Relaxed structures: R-3c AlF3(01-12) on P-3m1 Ge2As2Te5(0001)

3 cells of AlF3(01-12) on 5 of Ge2As2Te5(0001), with [20-2-1] along [1-100]; the film is strained by +3.8% and −1.9% in the plane and +0.1% along its normal. The learned potential PET-MAD placed the film on the substrate, for up to three pairs of terminations. DFT then relaxed up to 6 Å on each side of the interface, with the rest of the substrate held and the rest of the film rigid, and the same atoms of each slab alone.

The interface (36 Al, 20 As, 108 F, 20 Ge and 50 Te atoms), relaxed in r2SCAN+rVV10:
234
Lattice="0 7.1205 0 -10.2775 -3.5602 0 0 0 67.2" pbc="T T F"
Te -8.221 -2.373 6.629
Te -10.276 1.187 6.629
Te -6.165 1.187 6.629
Te -2.054 1.187 6.629
Te -4.11 4.747 6.629
As -8.221 0.002 8.193
As -4.11 0.002 8.193
As 0.001 0.002 8.193
As -6.166 3.562 8.193
As -2.055 3.562 8.193
Te -10.273 -1.186 10.019
Te -6.162 -1.185 10.019
Te -8.218 2.375 10.019
Te -4.107 2.375 10.019
Te -2.051 5.935 10.019
Ge -8.222 -2.373 11.717
Ge -6.167 1.187 11.717
Ge -2.055 1.187 11.717
Ge -4.111 4.747 11.717
Ge 0 4.747 11.717
Te -8.222 0 13.491
Te -4.111 0 13.491
Te 0 0 13.491
Te -6.167 3.56 13.491
Te -2.055 3.56 13.491
Ge -6.167 -1.187 15.264
Ge -8.222 2.373 15.264
Ge -4.111 2.373 15.264
Ge 0 2.373 15.264
Ge -2.055 5.934 15.264
Te -8.222 -2.373 16.966
Te -6.167 1.187 16.966
Te -2.055 1.187 16.966
Te -4.111 4.747 16.966
Te 0 4.747 16.966
As -8.222 0 18.832
As -4.111 0 18.832
As 0 0 18.832
As -6.167 3.56 18.832
As -2.055 3.56 18.832
Te -6.167 -1.187 20.366
Te -8.222 2.373 20.366
Te -4.111 2.373 20.366
Te 0 2.373 20.366
Te -2.055 5.934 20.366
Te -8.222 -2.373 23.501
Te -6.167 1.187 23.501
Te -2.055 1.187 23.501
Te -4.111 4.747 23.501
Te 0 4.747 23.501
As -8.222 0 25.035
As -4.111 0 25.035
As 0 0 25.035
As -6.167 3.56 25.035
As -2.055 3.56 25.035
Te -6.167 -1.187 26.901
Te -8.222 2.373 26.901
Te -4.111 2.373 26.901
Te 0 2.373 26.901
Te -2.055 5.934 26.901
Ge -8.222 -2.373 28.602
Ge -6.167 1.187 28.602
Ge -2.055 1.187 28.602
Ge -4.111 4.747 28.602
Ge 0 4.747 28.602
Te -8.222 0 30.376
Te -4.111 0 30.376
Te 0 0 30.376
Te -6.167 3.56 30.376
Te -2.055 3.56 30.376
Ge -6.167 -1.187 32.15
Ge -8.222 2.373 32.15
Ge -4.111 2.373 32.15
Ge 0 2.373 32.15
Ge -2.055 5.934 32.15
Te -2.067 1.162 33.841
Te -4.101 4.728 33.831
Te -8.227 -2.362 33.91
Te -6.153 1.196 33.89
Te -0.02 4.746 33.868
As -10.267 -3.539 35.742
As -4.123 0.05 35.711
As -2.034 3.602 35.719
As -8.213 -0.007 35.77
As -6.182 3.579 35.763
Te -10.262 -1.178 37.261
Te -6.2 -1.144 37.269
Te -4.116 2.304 37.272
Te -8.21 2.455 37.267
Te -2.045 5.851 37.267
F -1.689 0.731 39.611
F -5.069 4.2 39.603
F -8.552 0.532 39.657
F -9.7 -3.02 40.899
F -6.279 0.532 40.927
F -2.843 4.101 40.923
F -4.312 -0.945 41.111
F -7.763 2.596 41.099
F -0.87 2.633 41.146
Al -8.059 0.755 41.238
Al -1.201 0.8 41.207
Al -4.624 4.334 41.206
Al -4.638 0.742 41.51
F -4.852 2.497 41.503
Al -8.07 4.286 41.513
Al -1.208 4.321 41.51
F -1.417 6.075 41.456
F -8.265 -1.075 41.594
F -6.358 4.601 41.717
F -2.927 1.045 41.759
F -9.781 1.075 41.768
F -0.828 0.895 43.049
F -4.271 4.472 43.047
F -7.667 0.912 43.063
F -5.008 0.421 43.179
F -8.433 3.951 43.178
F -1.587 4.01 43.177
F -9.704 0.299 44.486
F -2.849 0.299 44.486
F -6.279 3.856 44.485
F -7.676 -1.17 44.583
F -4.25 2.394 44.587
F -0.817 5.959 44.598
Al -7.978 0.61 44.828
Al -1.125 0.614 44.824
Al -4.554 4.172 44.823
Al -4.554 0.616 44.895
Al -7.982 4.172 44.896
Al -1.129 4.18 44.895
F -4.853 -1.174 45.119
F -8.283 2.384 45.129
F -1.435 2.388 45.109
F -9.697 -2.625 45.238
F -6.269 0.929 45.243
F -2.846 4.491 45.244
F -8.285 0.264 46.603
F -1.434 0.264 46.603
F -4.13 0.844 46.6
F -4.859 3.825 46.603
F -7.556 4.404 46.6
F -0.704 4.404 46.6
F -4.107 -1.29 48.042
F -6.146 0.155 47.959
F -7.533 2.27 48.042
F -0.681 2.27 48.042
F -9.572 3.716 47.959
F -2.721 3.716 47.959
Al -7.854 0.486 48.331
Al -4.428 0.486 48.331
Al -1.002 0.486 48.331
Al -7.854 4.046 48.331
Al -4.428 4.046 48.331
Al -1.002 4.046 48.331
F -8.175 -1.3 48.619
F -4.749 2.261 48.619
F -1.323 5.821 48.619
F -9.562 0.814 48.704
F -2.71 0.814 48.704
F -6.136 4.375 48.704
F -4.724 0.123 50.062
F -7.42 0.703 50.058
F -0.569 0.703 50.058
F -8.15 3.684 50.062
F -1.298 3.684 50.062
F -3.995 4.264 50.058
F -9.437 0.014 51.417
F -2.585 0.014 51.417
F -6.011 3.575 51.417
F -7.397 -1.431 51.501
F -3.971 2.13 51.501
F -0.545 5.69 51.501
Al -7.719 0.345 51.79
Al -4.292 0.345 51.789
Al -0.867 0.345 51.79
Al -7.718 3.905 51.789
Al -4.293 3.905 51.79
Al -0.867 3.905 51.789
F -4.614 -1.44 52.077
F -8.04 2.12 52.077
F -1.188 2.12 52.077
F -9.426 -2.887 52.162
F -6 0.674 52.162
F -2.575 4.234 52.162
F -8.014 -0.018 53.521
F -1.163 -0.017 53.521
F -3.859 0.562 53.517
F -4.588 3.543 53.521
F -7.285 4.123 53.517
F -0.433 4.123 53.517
F -5.875 -0.126 54.876
F -9.301 3.434 54.876
F -2.449 3.434 54.876
F -7.262 1.989 54.959
F -0.41 1.989 54.959
F -3.836 5.549 54.959
Al -7.589 0.203 55.214
Al -0.737 0.203 55.214
Al -4.163 3.763 55.214
Al -4.163 0.2 55.293
Al -7.589 3.76 55.293
Al -0.738 3.76 55.293
F -7.9 -1.576 55.535
F -4.474 1.984 55.535
F -1.048 5.544 55.535
F -9.289 0.53 55.634
F -2.437 0.531 55.634
F -5.863 4.091 55.634
F -7.129 0.423 56.922
F -0.277 0.423 56.922
F -3.703 3.983 56.922
F -4.451 -0.105 57.063
F -7.877 3.455 57.063
F -1.025 3.455 57.063
F -9.209 -0.239 58.387
F -2.358 -0.239 58.387
F -5.783 3.322 58.387
F -7.29 -1.678 58.601
Al -7.497 0.08 58.579
Al -0.646 0.08 58.579
F -3.864 1.882 58.601
Al -4.071 3.641 58.579
F -0.438 5.442 58.601
Al -4.084 0.042 58.927
Al -7.51 3.602 58.927
Al -0.658 3.602 58.927
F -7.824 1.759 59.011
F -0.973 1.759 59.011
F -4.399 5.319 59.011
F -5.867 0.278 59.194
F -9.293 3.838 59.194
F -2.442 3.838 59.194
F -3.635 0.185 60.528
F -7.061 3.745 60.528
F -0.209 3.745 60.528

The strained slab of R-3c AlF3(01-12) alone (36 Al and 108 F atoms), relaxed in r2SCAN+rVV10:
144
Lattice="0 7.1205 0 -10.2775 -3.5602 0 0 0 34.56" pbc="T T F"
F -8.518 0.615 6.848
F -1.649 0.617 6.84
F -5.084 4.142 6.851
F -9.687 -3.034 8.156
F -6.266 0.513 8.157
F -2.835 4.073 8.164
F -4.317 -0.983 8.367
Al -8.052 0.747 8.445
Al -1.197 0.753 8.439
F -7.737 2.586 8.358
F -0.874 2.595 8.365
Al -4.62 4.296 8.444
F -8.261 -1.096 8.747
F -1.415 6.031 8.735
Al -4.639 0.701 8.776
F -4.834 2.457 8.758
Al -8.061 4.267 8.776
Al -1.209 4.275 8.777
F -9.776 1.017 8.995
F -2.927 1.013 8.98
F -6.347 4.565 8.984
F -7.666 0.887 10.292
F -0.821 0.886 10.291
F -4.239 4.429 10.292
F -5.011 0.377 10.436
F -8.434 3.942 10.436
F -1.592 3.948 10.435
F -9.699 0.271 11.731
F -2.848 0.276 11.737
F -6.272 3.829 11.73
F -7.669 -1.194 11.839
F -4.25 2.365 11.831
F -0.818 5.927 11.828
Al -7.972 0.586 12.06
Al -4.553 0.587 12.145
Al -1.119 0.585 12.061
Al -4.546 4.145 12.062
Al -7.974 4.15 12.143
Al -1.124 4.15 12.142
F -4.851 -1.204 12.373
F -8.279 2.36 12.353
F -1.427 2.358 12.362
F -9.69 -2.657 12.489
F -6.268 0.908 12.492
F -2.84 4.467 12.488
F -8.278 0.243 13.845
F -1.426 0.243 13.845
F -4.123 0.823 13.841
F -4.852 3.803 13.845
F -7.549 4.383 13.841
F -0.697 4.383 13.841
F -6.139 0.134 15.2
F -9.565 3.694 15.2
F -2.713 3.694 15.2
F -4.1 -1.311 15.283
F -7.526 2.249 15.283
F -0.674 2.249 15.283
Al -7.846 0.465 15.572
Al -4.421 0.464 15.573
Al -0.995 0.465 15.572
Al -7.847 4.025 15.573
Al -4.421 4.025 15.572
Al -0.995 4.025 15.573
F -8.168 -1.321 15.86
F -9.555 0.793 15.945
F -2.703 0.793 15.945
F -4.742 2.239 15.86
F -6.129 4.354 15.945
F -1.316 5.8 15.86
F -4.717 0.102 17.304
F -7.413 0.682 17.3
F -0.561 0.682 17.3
F -8.143 3.663 17.304
F -1.291 3.663 17.304
F -3.987 4.242 17.3
F -7.39 -1.452 18.742
F -9.429 -0.007 18.659
F -2.578 -0.007 18.659
F -3.964 2.108 18.742
F -6.004 3.554 18.659
F -0.538 5.668 18.742
Al -7.711 0.323 19.031
Al -4.285 0.324 19.031
Al -0.86 0.323 19.031
Al -7.711 3.884 19.031
Al -4.285 3.884 19.031
Al -0.859 3.884 19.031
F -4.606 -1.462 19.319
F -8.032 2.099 19.319
F -1.181 2.099 19.319
F -9.419 -2.908 19.404
F -5.993 0.652 19.404
F -2.567 4.213 19.404
F -8.007 -0.039 20.762
F -1.155 -0.039 20.762
F -3.852 0.541 20.759
F -4.581 3.522 20.762
F -7.278 4.101 20.759
F -0.426 4.101 20.759
F -5.868 -0.148 22.118
F -9.294 3.413 22.118
F -2.442 3.413 22.118
F -7.254 1.967 22.201
F -0.403 1.967 22.201
F -3.829 5.528 22.201
Al -7.581 0.182 22.456
Al -4.156 0.179 22.535
Al -0.73 0.182 22.456
Al -7.582 3.739 22.535
Al -4.155 3.742 22.456
Al -0.73 3.739 22.535
F -7.893 -1.597 22.777
F -4.467 1.963 22.777
F -1.041 5.523 22.777
F -9.282 0.509 22.875
F -2.43 0.509 22.875
F -5.856 4.069 22.875
F -7.122 0.402 24.164
F -0.27 0.402 24.164
F -3.696 3.962 24.164
F -4.444 -0.126 24.305
F -7.87 3.434 24.305
F -1.018 3.434 24.305
F -9.202 -0.26 25.629
F -2.35 -0.26 25.629
F -5.776 3.301 25.629
F -7.283 -1.7 25.843
Al -7.49 0.059 25.821
Al -0.638 0.059 25.821
F -3.857 1.861 25.843
Al -4.064 3.619 25.821
F -0.431 5.421 25.843
Al -4.077 0.021 26.168
Al -7.502 3.581 26.168
Al -0.651 3.581 26.168
F -7.817 1.738 26.252
F -0.965 1.738 26.252
F -4.391 5.298 26.252
F -5.86 0.257 26.435
F -9.286 3.817 26.435
F -2.434 3.817 26.435
F -3.628 0.164 27.77
F -7.054 3.724 27.77
F -0.202 3.724 27.77
